Relaxed structures from a DFT study of self-trapped holes (a peroxide at charge +2) in amorphous In-Zn oxide (In:Zn = 1:3)

They can include metastable forms and reference structures, such as a clean host or a free molecule. Learned potentials proposed many of the starting structures, and made any amorphous part.

A periodic cell (In18O81Zn54, charge +2), relaxed in r2SCAN:
153
Lattice="12.2725 0 0 0 12.2725 0 0 0 12.2725" pbc="T T T"
Zn 2.128 0.539 0.09
O 0.229 9.113 0.132
O 6.941 1.859 0.199
O 9.916 6.397 0.179
Zn 2.318 9.34 0.246
O 0.053 12.101 0.318
In 8.962 1.454 0.416
Zn 3.274 3.164 0.422
Zn 5.414 5.036 0.648
O 4.719 6.853 0.602
O 9.383 10.165 0.629
Zn 9.101 8.139 0.699
In 10.548 4.497 0.861
O 10.906 2.201 1.143
O 0.351 4.544 1.185
O 7.285 5.27 1.259
O 1.965 7.506 1.268
Zn 5.225 11.064 1.391
O 3.872 9.657 1.517
O 2.107 1.937 1.551
Zn 5.777 2.258 1.715
O 4.528 3.738 1.823
Zn 12.133 8.732 1.97
O 8.867 0.431 2.197
Zn 1.062 6.035 2.231
Zn 0.201 11.889 2.242
O 5.057 0.492 2.33
O 7.036 10.645 2.257
O 11.441 1.663 2.434
Zn 0.741 2.984 2.423
Zn 7.165 6.792 2.388
In 3.795 7.509 2.427
Zn 9.349 10.718 2.512
O 8.632 8.108 2.622
O 9.947 4.688 2.825
Zn 3.275 1.06 2.939
Zn 7.967 4.22 2.891
O 11.428 10.337 2.888
Zn 7.041 0.291 2.981
O 11.964 7.199 3.136
O 7.131 2.554 3.168
O 2.74 5.764 3.165
Zn 3.218 10.291 3.238
O 1.987 11.797 3.2
O 5.712 7.508 3.436
In 9.886 6.772 3.744
Zn 9.856 0.961 3.77
In 6.678 9.347 3.772
In 3.775 4.201 3.88
O 2.718 8.518 3.977
O 7.941 5.805 4.102
O 0.511 3.495 4.344
O 3.924 2.164 4.43
Zn 10.851 3.937 4.366
Zn 1.009 7.876 4.547
O 4.79 10.112 4.535
O 9.37 11.387 4.479
O 6.686 0.339 4.911
O 5.521 4.555 4.937
In 6.169 2.492 5.06
Zn 6.255 6.34 5.147
Zn 1.628 11.436 5.13
O 10.302 2.201 5.158
In 11.011 10.303 5.199
Zn 0.042 1.866 5.349
O 10.28 8.222 5.269
Zn 4.978 11.893 5.266
O 0.734 9.642 5.548
O 12.142 12.206 5.451
Zn 3.783 8.588 5.553
O 10.354 5.32 5.654
O 7.493 9.474 5.688
Zn 1.091 4.742 5.923
Zn 8.415 4.912 5.887
Zn 7.989 11.444 5.913
O 2.956 4.279 5.968
O 3.225 12.211 6.022
O 0.942 6.675 6.053
O 7.709 3.189 6.392
Zn 11.402 6.997 6.359
O 5.02 7.339 6.387
In 3.24 2.242 6.579
O 7.682 6.48 6.739
Zn 4.092 5.551 6.88
In 8.886 8.292 6.918
Zn 6.017 8.992 6.914
O 5.275 1.829 6.962
O 1.183 1.885 6.974
In 9.37 2.034 7.059
Zn 0.183 0.139 7.442
O 3.266 9.159 7.413
Zn 1.255 9.311 7.365
O 10.124 10.08 7.396
O 8.221 0.275 7.535
O 5.728 10.891 7.494
O 0.177 4.567 7.781
Zn 10.515 5.058 7.829
In 3.603 11.208 7.828
Zn 6.443 3.131 7.997
O 10.356 7.032 8.022
O 5.515 4.777 8.107
O 1.492 11.177 8.145
Zn 6.268 0.514 8.16
O 10.928 1.073 8.152
O 9.471 3.619 8.463
O 2.911 6.089 8.497
Zn 0.948 6.26 8.523
O 7.341 8.513 8.462
In 6.844 6.348 8.669
O 2.972 3.082 8.801
O 0.621 8.238 8.787
Zn 11.132 9.119 8.805
In 0.769 2.824 8.85
In 9.661 11.831 9.043
In 3.635 7.973 9.149
Zn 6.517 10.247 9.257
O 4.392 0.06 9.386
O 6.689 1.924 9.558
In 4.093 4.731 9.765
O 11.496 10.956 9.825
Zn 3.249 1.553 9.917
O 5.189 6.736 9.936
Zn 1.123 11.452 10.042
Zn 9.996 2.914 10.127
O 8.381 6.264 10.092
O 4.973 9.39 10.08
O 8.18 10.726 10.098
O 1.278 1.153 10.233
Zn 8.424 8.573 10.18
O 12.27 6.122 10.425
Zn 10.37 6.606 10.369
O 10.325 8.592 10.543
O 11.901 3.222 10.666
Zn 0.57 7.948 10.83
O 9.921 0.993 10.88
O 2.547 8.056 10.931
Zn 4.234 10.947 10.911
Zn 7.142 3.198 10.993
Zn 5.704 0.991 11.181
O 5.593 4.248 11.169
Zn 0.736 4.653 11.449
Zn 11.872 1.375 11.476
O 2.697 4.672 11.509
Zn 5.618 7.912 11.457
O 2.425 11.063 11.492
O 3.864 1.545 11.753
O 9.059 3.604 11.789
Zn 8.132 5.607 11.845
In 11.07 10.473 11.779
O 7.411 8.465 11.899
O 5.897 11.421 11.866
Zn 2.899 6.528 12.086
Zn 7.584 10.483 12.088

A periodic cell (In18O81Zn54, charge +2), relaxed in HSE06:
153
Lattice="12.2725 0 0 0 12.2725 0 0 0 12.2725" pbc="T T T"
Zn 2.131 0.547 0.076
O 9.95 6.345 0.129
O 0.212 9.116 0.148
O 6.954 1.843 0.206
Zn 2.32 9.331 0.246
O 0.065 12.118 0.323
In 8.968 1.444 0.43
Zn 3.291 3.164 0.422
O 4.72 6.862 0.598
Zn 9.183 8.14 0.599
O 9.388 10.203 0.594
Zn 5.435 5.051 0.66
In 10.539 4.481 0.879
O 10.886 2.203 1.167
O 0.337 4.542 1.188
O 7.291 5.333 1.269
O 1.982 7.504 1.26
Zn 5.261 11.052 1.396
O 3.883 9.661 1.53
O 2.113 1.945 1.552
Zn 5.798 2.254 1.731
O 4.549 3.733 1.817
Zn 12.102 8.745 1.987
O 8.858 0.417 2.2
Zn 1.076 6.039 2.222
Zn 0.191 11.894 2.249
O 5.072 0.482 2.336
O 7.044 10.615 2.335
O 11.422 1.685 2.422
Zn 0.739 2.985 2.426
Zn 7.242 6.9 2.37
In 3.799 7.503 2.417
O 8.795 8.091 2.524
Zn 9.287 10.659 2.515
O 9.943 4.696 2.831
Zn 3.283 1.064 2.926
Zn 7.933 4.276 2.888
O 11.414 10.35 2.896
Zn 7.048 0.289 2.998
O 2.771 5.744 3.135
O 11.985 7.199 3.138
O 7.143 2.579 3.18
Zn 3.179 10.276 3.227
O 1.982 11.803 3.211
O 5.731 7.546 3.405
In 9.916 6.772 3.73
Zn 9.857 0.931 3.777
In 3.804 4.201 3.873
In 6.541 9.405 3.852
O 2.719 8.496 3.967
O 7.957 5.861 4.098
O 3.93 2.17 4.426
O 0.497 3.489 4.353
Zn 10.832 3.918 4.366
O 9.371 11.372 4.496
Zn 1.004 7.879 4.557
O 4.708 10.159 4.589
O 6.678 0.348 4.921
O 5.547 4.557 4.907
In 6.186 2.505 5.059
Zn 6.252 6.356 5.121
Zn 1.613 11.459 5.138
O 10.284 2.187 5.17
In 11.01 10.299 5.198
O 10.277 8.215 5.268
Zn 4.948 11.958 5.276
Zn 0.019 1.876 5.385
O 12.13 12.208 5.467
Zn 3.733 8.589 5.574
O 0.728 9.648 5.553
O 10.351 5.301 5.664
O 7.473 9.468 5.695
Zn 1.103 4.746 5.916
Zn 8.405 4.93 5.878
Zn 7.985 11.441 5.917
O 2.974 4.282 5.957
O 0.934 6.676 6.057
O 3.202 12.243 6.052
O 7.71 3.195 6.396
Zn 11.39 6.987 6.362
O 5.004 7.346 6.355
In 3.237 2.255 6.567
O 7.663 6.486 6.741
O 5.265 1.836 6.943
Zn 4.086 5.561 6.898
In 8.88 8.275 6.905
Zn 6.009 8.976 6.931
O 1.185 1.901 6.997
In 9.355 2.023 7.065
O 3.261 9.156 7.441
Zn 1.249 9.322 7.379
O 10.106 10.051 7.402
Zn 0.182 0.15 7.455
O 8.208 0.276 7.537
O 5.71 10.884 7.501
O 0.202 4.568 7.783
Zn 10.536 5.022 7.803
In 3.595 11.204 7.823
Zn 6.427 3.13 7.988
O 10.339 7.009 8.021
O 10.89 1.028 8.142
O 5.513 4.781 8.116
O 1.494 11.181 8.149
Zn 6.255 0.516 8.151
O 7.334 8.498 8.449
O 9.492 3.592 8.461
O 2.92 6.095 8.511
Zn 0.954 6.268 8.534
In 6.842 6.338 8.667
O 2.992 3.089 8.812
O 0.594 8.244 8.785
Zn 11.104 9.104 8.828
In 0.816 2.854 8.861
In 9.655 11.807 9.027
In 3.634 7.971 9.167
Zn 6.503 10.226 9.243
O 4.378 0.041 9.38
O 6.66 1.922 9.556
In 4.107 4.738 9.776
O 11.486 10.948 9.842
Zn 3.258 1.544 9.913
O 5.191 6.74 9.923
Zn 1.125 11.449 10.043
Zn 10.005 2.903 10.137
O 8.366 6.252 10.077
O 4.967 9.381 10.088
O 8.176 10.715 10.054
O 1.285 1.151 10.229
Zn 8.419 8.534 10.152
Zn 10.377 6.583 10.34
O 0.016 6.119 10.42
O 11.922 3.219 10.644
O 10.311 8.568 10.572
Zn 0.556 7.95 10.837
O 9.916 0.984 10.9
O 2.534 8.057 10.924
Zn 4.236 10.946 10.91
Zn 7.13 3.175 11.001
Zn 5.709 0.976 11.197
O 5.612 4.273 11.171
Zn 11.867 1.368 11.449
Zn 0.735 4.656 11.461
O 2.704 4.672 11.505
Zn 5.63 7.907 11.453
O 2.427 11.056 11.496
O 3.87 1.542 11.749
O 9.056 3.592 11.798
Zn 8.152 5.593 11.842
In 11.091 10.504 11.798
O 7.429 8.457 11.881
O 5.91 11.402 11.869
Zn 7.612 10.472 12.013
Zn 2.913 6.532 12.078

A periodic cell (In18O81Zn54, charge +1, net moment 1 μB), relaxed in HSE06:
153
Lattice="12.2725 0 0 0 12.2725 0 0 0 12.2725" pbc="T T T"
Zn 2.096 0.545 0.057
O 9.917 6.421 0.146
O 0.23 9.106 0.106
O 7.012 1.863 0.233
Zn 2.333 9.339 0.234
Zn 3.227 3.155 0.432
O 0.013 12.104 0.356
In 9.068 1.61 0.518
Zn 5.403 5.021 0.632
O 4.699 6.844 0.603
O 9.385 10.182 0.609
Zn 9.093 8.16 0.676
In 10.553 4.552 0.836
O 10.971 2.46 1.011
O 0.369 4.594 1.133
O 7.263 5.293 1.251
O 1.951 7.523 1.303
Zn 5.268 11.073 1.41
O 2.046 1.919 1.513
O 3.915 9.641 1.507
Zn 5.774 2.243 1.708
O 4.513 3.719 1.808
Zn 12.194 8.625 1.94
O 8.939 0.471 2.228
Zn 0.415 2.794 2.195
Zn 1.098 5.968 2.269
O 7.067 10.669 2.312
Zn 0.244 11.739 2.285
O 5.059 0.491 2.351
Zn 7.166 6.804 2.391
In 3.802 7.509 2.426
Zn 9.367 10.718 2.498
O 8.649 8.086 2.599
O 9.926 4.712 2.808
Zn 3.241 1.061 2.905
Zn 7.944 4.237 2.874
O 11.43 10.197 2.886
Zn 7.098 0.326 3.005
O 11.807 1.13 3.102
O 7.11 2.563 3.173
O 2.796 5.768 3.165
O 11.982 7.132 3.155
Zn 3.288 10.253 3.244
O 2.06 11.724 3.213
O 5.718 7.537 3.432
In 9.882 6.75 3.717
In 6.687 9.357 3.792
Zn 9.949 0.852 3.854
In 3.769 4.176 3.867
O 2.736 8.497 3.987
O 7.925 5.808 4.104
O 0.461 3.521 4.278
O 3.899 2.155 4.417
Zn 10.816 3.922 4.36
O 9.381 11.315 4.493
Zn 1.019 7.85 4.555
O 4.817 10.1 4.575
O 6.708 0.346 4.937
O 5.508 4.54 4.917
In 6.163 2.491 5.059
Zn 6.228 6.334 5.138
Zn 1.625 11.421 5.12
Zn 0.048 1.837 5.227
O 10.269 2.206 5.202
O 10.262 8.158 5.246
In 11.013 10.223 5.193
Zn 4.995 11.894 5.281
O 0.741 9.619 5.547
O 12.133 12.164 5.474
Zn 3.772 8.584 5.574
O 10.321 5.288 5.662
O 7.505 9.459 5.692
Zn 1.06 4.708 5.863
Zn 8.385 4.914 5.89
Zn 8.019 11.43 5.943
O 2.943 4.269 5.951
O 3.226 12.2 6.026
O 0.929 6.652 6.062
Zn 11.379 6.957 6.347
O 7.676 3.186 6.401
O 5.005 7.335 6.393
In 3.22 2.237 6.548
O 7.652 6.483 6.743
O 5.246 1.834 6.944
O 1.167 1.889 6.931
Zn 4.053 5.545 6.894
In 8.893 8.257 6.915
Zn 6.026 8.993 6.903
In 9.35 2.04 7.066
O 10.145 10.006 7.31
Zn 0.143 0.159 7.428
O 3.259 9.166 7.44
Zn 1.25 9.338 7.376
O 5.71 10.896 7.494
O 8.229 0.279 7.565
O 0.191 4.554 7.751
Zn 10.534 4.999 7.789
In 3.58 11.212 7.827
Zn 6.406 3.133 7.993
O 10.337 6.975 8.019
Zn 6.247 0.519 8.15
O 5.494 4.788 8.118
O 10.904 1.086 8.174
O 1.471 11.205 8.153
O 7.329 8.522 8.445
O 9.438 3.615 8.455
O 2.904 6.103 8.51
Zn 0.932 6.27 8.485
In 6.816 6.361 8.662
In 0.787 2.818 8.819
O 2.968 3.079 8.795
O 0.578 8.264 8.771
Zn 11.104 9.194 8.809
In 3.628 7.976 9.164
Zn 6.497 10.234 9.245
In 9.624 11.965 9.175
O 4.356 0.051 9.371
O 6.649 1.914 9.556
In 4.082 4.738 9.772
O 11.444 11 9.848
Zn 3.257 1.564 9.933
O 5.178 6.75 9.931
Zn 1.085 11.506 10.045
Zn 10.007 2.965 10.134
O 8.339 6.336 10.078
O 4.95 9.399 10.089
O 8.156 10.754 10.077
Zn 8.402 8.557 10.174
O 1.285 1.179 10.301
Zn 10.36 6.64 10.286
O 12.261 6.14 10.387
O 10.306 8.617 10.522
O 11.926 3.256 10.562
Zn 0.557 7.961 10.794
O 9.887 1.057 10.923
O 2.536 8.046 10.931
Zn 4.229 10.979 10.909
Zn 7.143 3.183 10.991
O 5.595 4.256 11.145
Zn 5.74 1.006 11.227
Zn 0.721 4.675 11.416
O 2.695 4.681 11.497
Zn 5.6 7.922 11.467
O 2.411 11.061 11.487
Zn 11.837 1.484 11.591
O 8.985 3.705 11.703
O 3.895 1.557 11.757
Zn 8.14 5.62 11.828
In 11.091 10.49 11.808
O 7.392 8.497 11.895
O 5.894 11.428 11.873
Zn 7.604 10.514 12.042
Zn 2.874 6.532 12.108
